Relaxed structures: F-43m GaN(111)A on P63/mmc Al5C3N(0001)

4 cells of GaN(111)A on 4 of Al5C3N(0001), with [1-10] along [11-20]; the film is strained by +4.5% and +4.5% in the plane and −1.7% along its normal. The learned potential PET-MAD placed the film on the substrate, for up to three pairs of terminations. DFT then relaxed up to 6 Å on each side of the interface, with the rest of the substrate held and the rest of the film rigid, and the same atoms of each slab alone.

The interface (40 Al, 24 C, 36 Ga and 44 N atoms), relaxed in r2SCAN+rVV10:
144
Lattice="6.6445 0 0 -3.3223 5.7543 0 0 0 57.6" pbc="T T F"
N -1.659 2.874 7.155
N 1.663 2.874 7.155
N -3.32 5.751 7.155
N 0.002 5.751 7.155
Al 1.663 0.956 7.294
Al 4.985 0.956 7.294
Al 0.001 3.833 7.294
Al 3.324 3.833 7.294
Al 1.662 2.873 9.185
Al 4.985 2.873 9.185
Al 0.001 5.75 9.185
Al 3.324 5.75 9.185
C 1.663 0.955 9.506
C 4.985 0.955 9.506
C 0.002 3.832 9.506
C 3.324 3.832 9.506
Al 1.661 0.959 11.417
Al 4.984 0.959 11.417
Al 0 3.836 11.417
Al 3.322 3.836 11.417
C 0 0 12.407
C 3.322 0 12.407
C -1.661 2.877 12.407
C 1.661 2.877 12.407
Al 0 1.918 13.399
Al 3.322 1.918 13.399
Al -1.661 4.795 13.399
Al 1.661 4.795 13.399
C 0 1.918 15.314
C 3.322 1.918 15.314
C -1.661 4.795 15.314
C 1.661 4.795 15.314
Al 0 0 15.606
Al 3.322 0 15.606
Al -1.661 2.877 15.606
Al 1.661 2.877 15.606
N 0 0 17.596
N 3.322 0 17.596
Al 0 1.918 17.596
Al 3.322 1.918 17.596
N -1.661 2.877 17.596
N 1.661 2.877 17.596
Al -1.661 4.795 17.596
Al 1.661 4.795 17.596
Al 0 0 19.587
Al 3.322 0 19.587
Al -1.661 2.877 19.587
Al 1.661 2.877 19.587
C 0 1.918 19.879
C 3.322 1.918 19.879
C -1.661 4.795 19.879
C 1.661 4.795 19.879
Al 0.021 1.931 21.801
Al 3.3 1.931 21.801
Al -1.662 4.796 21.775
Al 1.66 4.77 21.801
C -1.662 2.902 22.769
C 1.66 2.878 22.847
C -3.302 5.743 22.769
C -0.022 5.743 22.769
Al 4.982 0.96 23.695
Al 1.66 0.904 23.81
Al -0.05 3.865 23.809
Al 3.369 3.865 23.81
C 4.982 0.96 25.539
C 1.659 0.943 25.742
C -0.018 3.846 25.741
C 3.336 3.846 25.742
Al 1.658 2.879 25.847
Al 3.437 0.07 26.148
Al 6.524 0.069 26.148
Al 4.98 2.743 26.148
Ga 1.659 0.938 27.825
Ga -0.021 3.849 27.825
Ga 3.339 3.849 27.825
N -1.664 2.922 28.158
N -3.287 5.734 28.159
N -0.04 5.734 28.158
N 1.659 2.878 28.251
Ga 3.345 0.016 30.091
Ga 6.616 0.017 30.091
Ga 4.981 2.849 30.091
Ga 1.659 2.879 30.217
N -0.006 1.917 30.718
N 3.324 1.917 30.718
N -1.664 4.797 30.711
N 1.659 4.802 30.718
Ga -0.002 1.92 32.667
Ga 3.32 1.92 32.667
Ga -1.664 4.797 32.667
Ga 1.659 4.797 32.667
N 1.659 0.961 33.267
N 4.981 0.961 33.267
N -0.002 3.838 33.267
N 3.32 3.838 33.267
Ga 1.659 0.961 35.218
Ga 4.981 0.961 35.218
Ga -0.002 3.838 35.218
Ga 3.32 3.838 35.218
N 3.32 0.002 35.819
N 6.643 0.002 35.819
N 1.659 2.879 35.819
N 4.982 2.879 35.819
Ga 3.32 0.002 37.77
Ga 6.642 0.002 37.77
Ga 1.659 2.879 37.77
Ga 4.981 2.879 37.77
N -0.002 1.92 38.371
N 3.32 1.92 38.371
N -1.663 4.797 38.371
N 1.659 4.797 38.371
Ga -0.002 1.92 40.322
Ga 3.32 1.92 40.322
Ga -1.664 4.797 40.322
Ga 1.659 4.797 40.322
N 1.659 0.961 40.923
N 4.981 0.961 40.923
N -0.002 3.838 40.923
N 3.32 3.838 40.923
Ga 1.659 0.961 42.874
Ga 4.981 0.961 42.874
Ga -0.002 3.838 42.874
Ga 3.32 3.838 42.874
N 3.32 0.002 43.474
N 6.643 0.002 43.474
N 1.659 2.879 43.474
N 4.982 2.879 43.474
Ga -1.661 2.878 45.44
Ga 1.662 2.884 45.446
Ga 0.005 5.753 45.446
Ga 3.318 5.753 45.446
N 0.006 1.916 45.992
N 3.316 1.916 45.995
N -1.661 4.803 45.994
N 1.661 4.797 45.993
Ga -0.045 1.945 47.998
Ga 3.37 1.946 48
Ga -1.66 4.742 48
Ga 1.662 4.797 48.047
N 4.984 0.956 48.391
N 0.004 3.838 48.391
N 3.318 3.84 48.392
N 1.662 0.959 48.541
Ga 1.673 0.963 50.455

The strained slab of F-43m GaN(111)A alone (36 Ga and 36 N atoms), relaxed in r2SCAN+rVV10:
72
Lattice="6.6445 0 0 -3.3223 5.7543 0 0 0 35.84" pbc="T T F"
Ga 1.658 0.892 6.643
Ga -0.062 3.874 6.643
Ga 3.38 3.876 6.642
N -1.663 2.938 6.898
N 1.659 2.88 6.873
N -3.276 5.73 6.897
N -0.052 5.729 6.898
Ga 3.335 0.012 8.839
Ga 6.627 0.012 8.838
Ga 4.981 2.863 8.839
Ga 1.659 2.88 8.927
N 0 1.923 9.456
N 3.318 1.923 9.456
N -1.663 4.798 9.497
N 1.659 4.796 9.456
Ga -0.002 1.921 11.417
Ga 3.32 1.921 11.417
Ga -1.663 4.799 11.417
Ga 1.659 4.799 11.417
N 1.66 0.962 12.018
N 4.982 0.962 12.018
N -0.001 3.84 12.018
N 3.321 3.84 12.018
Ga 1.659 0.963 13.969
Ga 4.982 0.963 13.969
Ga -0.002 3.84 13.969
Ga 3.32 3.84 13.969
N -0.001 0.003 14.569
N 3.321 0.003 14.569
N -1.663 2.88 14.569
N 1.66 2.88 14.569
Ga -0.002 0.003 16.52
Ga 3.32 0.003 16.52
Ga -1.663 2.881 16.52
Ga 1.659 2.881 16.52
N -0.001 1.921 17.121
N 3.321 1.921 17.121
N -1.663 4.798 17.121
N 1.66 4.798 17.121
Ga -0.002 1.921 19.072
Ga 3.32 1.921 19.072
Ga -1.663 4.799 19.072
Ga 1.659 4.799 19.072
N 1.66 0.962 19.673
N 4.982 0.962 19.673
N -0.001 3.84 19.673
N 3.321 3.84 19.673
Ga 1.659 0.963 21.624
Ga 4.982 0.963 21.624
Ga -0.002 3.84 21.624
Ga 3.32 3.84 21.624
N -0.001 0.003 22.225
N 3.321 0.003 22.225
N -1.663 2.88 22.225
N 1.66 2.88 22.225
Ga 3.327 0 24.196
Ga 6.641 0 24.197
Ga -1.661 2.88 24.19
Ga 1.662 2.886 24.197
N 0.007 1.918 24.743
N 3.317 1.917 24.745
N -1.66 4.805 24.745
N 1.661 4.799 24.744
Ga -0.044 1.947 26.749
Ga -1.659 4.744 26.75
Ga 3.37 1.948 26.75
Ga 1.662 4.798 26.798
N 4.984 0.958 27.142
N 0.005 3.84 27.141
N 3.318 3.841 27.142
N 1.663 0.961 27.291
Ga 1.674 0.965 29.206

The interface (40 Al, 24 C, 36 Ga and 44 N atoms), relaxed in r2SCAN+rVV10:
144
Lattice="6.6445 0 0 -3.3223 5.7543 0 0 0 57.6" pbc="T T F"
Al 1.66 2.876 7.078
Al 4.983 2.876 7.078
Al -0.001 5.753 7.078
Al 3.322 5.753 7.078
C 0 1.917 7.322
C 3.322 1.917 7.322
C -1.662 4.794 7.322
C 1.661 4.794 7.322
Al 0.003 1.916 9.263
Al 3.326 1.916 9.263
Al -1.658 4.793 9.263
Al 1.665 4.793 9.263
C -1.66 2.875 10.27
C 1.662 2.875 10.27
C -3.322 5.753 10.27
C 0.001 5.753 10.27
Al 1.661 0.958 11.255
Al 4.984 0.958 11.255
Al 0 3.835 11.255
Al 3.323 3.835 11.255
C 1.661 0.959 13.169
C 4.983 0.959 13.169
C 0 3.836 13.169
C 3.322 3.836 13.169
Al 0 0 13.46
Al 3.322 0 13.46
Al -1.661 2.877 13.46
Al 1.661 2.877 13.46
N 0 0 15.451
N 3.322 0 15.451
Al 1.661 0.959 15.451
Al 4.983 0.959 15.451
N -1.661 2.877 15.451
N 1.661 2.877 15.451
Al 0 3.836 15.451
Al 3.322 3.836 15.451
Al 0 0 17.441
Al 3.322 0 17.441
Al -1.661 2.877 17.441
Al 1.661 2.877 17.441
C 1.661 0.959 17.733
C 4.983 0.959 17.733
C 0 3.836 17.733
C 3.322 3.836 17.733
Al 1.661 0.959 19.649
Al 4.983 0.959 19.649
Al 0 3.836 19.649
Al 3.322 3.836 19.649
C 0 0 20.64
C 3.322 0 20.64
C -1.661 2.877 20.64
C 1.661 2.877 20.64
Al 0 1.914 21.633
Al -1.666 4.798 21.635
Al 1.666 4.798 21.636
Al 3.323 1.919 21.658
C 0.001 1.917 23.538
C -1.663 4.798 23.541
C 1.664 4.798 23.542
C 3.323 1.919 23.604
Al 0.002 0.002 23.904
Al -1.604 2.909 23.872
Al 1.608 2.908 23.872
Al 0.001 5.692 23.872
Al 3.323 1.92 25.603
N 0.001 0.002 25.83
N 3.323 0.027 25.955
N 1.684 2.865 25.956
N 4.963 2.866 25.956
Al 0.001 1.825 26.114
Al -1.741 4.843 26.107
Al 1.742 4.843 26.103
Ga 3.324 0.008 27.959
Ga 1.668 2.878 27.96
Ga 4.979 2.878 27.961
N 0.002 1.972 28.182
N -1.616 4.773 28.181
N 1.619 4.773 28.181
N 3.324 1.921 28.384
Ga 0.002 1.886 30.14
Ga -1.69 4.816 30.139
Ga 1.693 4.816 30.139
Ga 3.324 1.921 30.323
N 1.652 0.956 30.782
N 4.996 0.956 30.782
N 0.002 3.84 30.762
N 3.324 3.852 30.782
Ga 1.663 0.963 32.731
Ga 4.985 0.963 32.731
Ga 0.002 3.84 32.731
Ga 3.324 3.84 32.731
N 0.002 0.003 33.332
N 3.324 0.003 33.332
N -1.659 2.88 33.332
N 1.663 2.88 33.332
Ga 0.002 0.003 35.283
Ga 3.324 0.003 35.283
Ga -1.659 2.881 35.283
Ga 1.663 2.881 35.283
N 0.002 1.921 35.884
N 3.324 1.921 35.884
N -1.659 4.798 35.884
N 1.663 4.798 35.884
Ga 0.002 1.921 37.835
Ga 3.324 1.921 37.835
Ga -1.659 4.799 37.835
Ga 1.663 4.799 37.835
N 1.663 0.962 38.436
N 4.986 0.962 38.436
N 0.002 3.84 38.436
N 3.324 3.84 38.436
Ga 1.663 0.963 40.387
Ga 4.985 0.963 40.387
Ga 0.002 3.84 40.387
Ga 3.324 3.84 40.387
N 0.002 0.003 40.987
N 3.324 0.003 40.987
N -1.659 2.88 40.987
N 1.663 2.88 40.987
Ga 0.002 0.003 42.939
Ga 3.324 0.003 42.939
Ga -1.659 2.881 42.939
Ga 1.663 2.881 42.939
N 0.002 1.921 43.539
N 3.324 1.921 43.539
N -1.659 4.798 43.539
N 1.663 4.798 43.539
Ga 0.004 1.921 45.505
Ga 3.327 1.927 45.511
Ga -1.661 4.795 45.511
Ga 1.67 4.796 45.511
N 1.671 0.959 46.057
N 4.981 0.958 46.059
N 0.005 3.846 46.059
N 3.326 3.84 46.058
Ga 1.62 0.988 48.063
Ga 5.035 0.989 48.065
Ga 0.006 3.785 48.064
Ga 3.327 3.839 48.112
N -1.662 2.882 48.457
N 1.67 2.881 48.456
N -3.318 5.753 48.456
N 3.327 0.002 48.605
Ga 3.339 0.006 50.52

The interface (40 Al, 24 C, 36 Ga and 44 N atoms), relaxed in r2SCAN+rVV10:
144
Lattice="6.6445 0 0 -3.3223 5.7543 0 0 0 56" pbc="T T F"
N -1.659 2.874 7.051
N 1.663 2.874 7.051
N -3.32 5.751 7.051
N 0.002 5.751 7.051
Al 1.663 0.956 7.19
Al 4.985 0.956 7.19
Al 0.001 3.833 7.19
Al 3.324 3.833 7.19
Al 1.662 2.873 9.081
Al 4.985 2.873 9.081
Al 0.001 5.75 9.081
Al 3.324 5.75 9.081
C 1.663 0.955 9.401
C 4.985 0.955 9.401
C 0.002 3.832 9.401
C 3.324 3.832 9.401
Al 1.661 0.959 11.313
Al 4.984 0.959 11.313
Al 0 3.836 11.313
Al 3.322 3.836 11.313
C 0 0 12.303
C 3.322 0 12.303
C -1.661 2.877 12.303
C 1.661 2.877 12.303
Al 0 1.918 13.295
Al 3.322 1.918 13.295
Al -1.661 4.795 13.295
Al 1.661 4.795 13.295
C 0 1.918 15.21
C 3.322 1.918 15.21
C -1.661 4.795 15.21
C 1.661 4.795 15.21
Al 0 0 15.502
Al 3.322 0 15.502
Al -1.661 2.877 15.502
Al 1.661 2.877 15.502
N 0 0 17.493
N 3.322 0 17.493
Al 0 1.918 17.493
Al 3.322 1.918 17.493
N -1.661 2.877 17.493
N 1.661 2.877 17.493
Al -1.661 4.795 17.493
Al 1.661 4.795 17.493
Al 0 0 19.483
Al 3.322 0 19.483
Al -1.661 2.877 19.483
Al 1.661 2.877 19.483
C 0 1.918 19.775
C 3.322 1.918 19.775
C -1.661 4.795 19.775
C 1.661 4.795 19.775
Al -0.018 1.937 21.698
Al 3.342 1.93 21.672
Al -1.651 4.77 21.699
Al 1.657 4.795 21.689
C 1.651 2.91 22.669
C 0.024 5.729 22.672
C -1.656 2.881 22.76
C 3.302 5.744 22.761
Al 1.714 0.989 23.489
Al 4.906 0.975 23.663
Al 0.015 3.845 23.691
Al 3.296 3.766 23.664
C 1.49 0.866 25.309
Al 3.201 5.688 25.535
C 4.928 0.949 25.717
C 3.284 3.798 25.718
Al 3.235 0.03 25.788
Al 1.642 2.792 25.791
C -0.014 3.831 25.798
Al 4.957 2.864 25.889
N 2.109 1.219 26.631
Ga 4.946 0.905 28.011
Ga 3.256 3.835 28.012
Ga 0.007 3.843 28.067
Ga 1.637 0.948 28.384
N 4.949 2.859 28.507
N 3.266 5.724 28.637
N 1.632 2.929 28.726
N 0.027 5.707 28.727
Ga 4.959 2.864 30.6
Ga 3.291 5.737 30.646
Ga 1.646 2.898 30.68
Ga 0.009 5.732 30.68
N -0.026 1.913 31.194
N 3.311 1.913 31.204
N -1.679 4.776 31.194
N 1.657 4.794 31.248
Ga -0.013 1.911 33.184
Ga 3.309 1.911 33.184
Ga -1.674 4.788 33.184
Ga 1.648 4.788 33.184
N 1.648 0.952 33.785
N 4.971 0.952 33.785
N -0.013 3.829 33.785
N 3.309 3.829 33.785
Ga 1.648 0.952 35.736
Ga 4.97 0.952 35.736
Ga -0.013 3.829 35.736
Ga 3.309 3.829 35.736
N 1.648 2.87 36.336
N 4.97 2.87 36.336
N -0.013 5.747 36.336
N 3.309 5.747 36.336
Ga 1.648 2.87 38.287
Ga 4.97 2.87 38.287
Ga -0.013 5.747 38.287
Ga 3.309 5.747 38.287
N -0.013 1.911 38.888
N 3.309 1.911 38.888
N -1.674 4.788 38.888
N 1.648 4.788 38.888
Ga -0.013 1.911 40.839
Ga 3.309 1.911 40.839
Ga -1.674 4.788 40.839
Ga 1.648 4.788 40.839
N 1.648 0.952 41.44
N 4.971 0.952 41.44
N -0.013 3.829 41.44
N 3.309 3.829 41.44
Ga 1.648 0.952 43.391
Ga 4.97 0.952 43.391
Ga -0.013 3.829 43.391
Ga 3.309 3.829 43.391
N 1.648 2.87 43.992
N 4.97 2.87 43.992
N -0.013 5.747 43.992
N 3.309 5.747 43.992
Ga 1.65 2.869 45.906
Ga 4.972 2.894 45.949
Ga -0.032 5.736 45.95
Ga 3.331 5.735 45.949
N -0.035 1.897 46.54
N 3.335 1.898 46.54
N -1.672 4.788 46.516
N 1.65 4.814 46.541
Ga 0.264 2.067 48.462
Ga 3.041 2.067 48.463
Ga 1.652 4.47 48.463
Ga -1.67 4.788 48.533
N 1.652 0.926 48.999
N -0.032 3.84 49.001
N 3.334 3.839 49.002

The strained slab of F-43m GaN(111)A alone (36 Ga and 36 N atoms), relaxed in r2SCAN+rVV10:
72
Lattice="6.6445 0 0 -3.3223 5.7543 0 0 0 35.84" pbc="T T F"
N 3.294 1.908 6.87
Ga 1.845 1.071 7.911
Ga 4.743 1.071 7.911
Ga 3.295 3.581 7.911
N 3.296 5.743 8.334
Ga -0.027 3.825 8.482
N -1.631 2.899 8.729
N 1.577 2.9 8.729
N -0.028 5.677 8.729
Ga 3.295 5.743 10.415
Ga 1.635 2.866 10.655
Ga 4.955 2.865 10.655
Ga -0.027 5.745 10.655
N -0.027 1.88 11.193
N 3.295 1.907 11.203
N -1.712 4.798 11.192
N 1.657 4.798 11.192
Ga -0.027 1.907 13.144
Ga 3.295 1.907 13.144
Ga -1.689 4.784 13.144
Ga 1.634 4.784 13.144
N 1.634 0.948 13.744
N 4.956 0.948 13.744
N -0.027 3.825 13.744
N 3.295 3.825 13.744
Ga 1.634 0.948 15.695
Ga 4.956 0.948 15.695
Ga -0.027 3.825 15.695
Ga 3.295 3.825 15.695
N 1.634 2.866 16.296
N 4.956 2.866 16.296
N -0.027 5.743 16.296
N 3.295 5.743 16.296
Ga 1.634 2.866 18.247
Ga 4.956 2.866 18.247
Ga -0.027 5.744 18.247
Ga 3.295 5.744 18.247
N -0.027 1.907 18.848
N 3.295 1.907 18.848
N -1.688 4.784 18.848
N 1.634 4.784 18.848
Ga -0.027 1.907 20.799
Ga 3.295 1.907 20.799
Ga -1.689 4.784 20.799
Ga 1.634 4.784 20.799
N 1.634 0.948 21.399
N 4.956 0.948 21.399
N -0.027 3.825 21.399
N 3.295 3.825 21.399
Ga 1.634 0.948 23.351
Ga 4.956 0.948 23.351
Ga -0.027 3.825 23.351
Ga 3.295 3.825 23.351
N 1.634 2.866 23.951
N 4.956 2.866 23.951
N -0.027 5.743 23.951
N 3.295 5.743 23.951
Ga 1.636 2.866 25.866
Ga 4.958 2.89 25.909
Ga -0.046 5.732 25.909
Ga 3.317 5.731 25.909
N -0.049 1.893 26.5
N 3.32 1.894 26.5
N -1.686 4.784 26.475
N 1.636 4.811 26.5
Ga 0.25 2.064 28.422
Ga 3.027 2.063 28.423
Ga 1.638 4.466 28.422
Ga -1.684 4.784 28.492
N 1.638 0.922 28.959
N -0.046 3.836 28.96
N 3.32 3.835 28.962
